Relaxed structures from a DFT study of the gas-phase protolysis SiCl(CH3)3 + N2H4 → Si(CH3)3(NHNH2) + HCl

They can include metastable forms and fragments. Learned potentials proposed many of the starting structures.

A free molecule (3 C, 12 H, 2 N and 1 Si atoms, singlet), relaxed in ωB97X-D3(BJ):
18
pbc="F F F"
C -1.121 -0.263 -1.459
H -1.949 -0.855 -1.037
H -0.728 -0.811 -2.331
H -1.534 0.694 -1.818
Si 0.213 0.006 -0.172
C 1.547 1.127 -0.855
H 2.351 1.287 -0.119
H 2 0.681 -1.756
H 1.142 2.111 -1.141
C 0.906 -1.653 0.33
H 0.128 -2.249 0.832
H 1.749 -1.535 1.028
H 1.258 -2.22 -0.547
N -0.399 0.813 1.238
H -0.348 1.817 1.346
N -1.492 0.188 1.891
H -2.368 0.654 1.676
H -1.354 0.208 2.895

The products' complex (3 C, 1 Cl, 13 H, 2 N and 1 Si atoms, singlet), relaxed in ωB97X-D3(BJ):
20
pbc="F F F"
C 1.444 1.186 -1.082
H 2.342 1.363 -0.47
H 1.779 0.876 -2.086
H 0.911 2.143 -1.194
Si 0.359 -0.133 -0.34
C -1.196 -0.418 -1.304
H -1.894 -1.02 -0.701
H -0.959 -0.971 -2.227
H -1.695 0.518 -1.597
C 1.274 -1.688 0.081
H 0.599 -2.381 0.607
H 2.147 -1.492 0.723
H 1.636 -2.182 -0.835
Cl -2.077 -1.419 2.138
N -0.183 0.493 1.293
H 0.59 0.69 1.924
H -0.813 -0.37 1.731
N -1.078 1.619 1.324
H -1.971 1.231 1.636
H -1.214 1.956 0.376
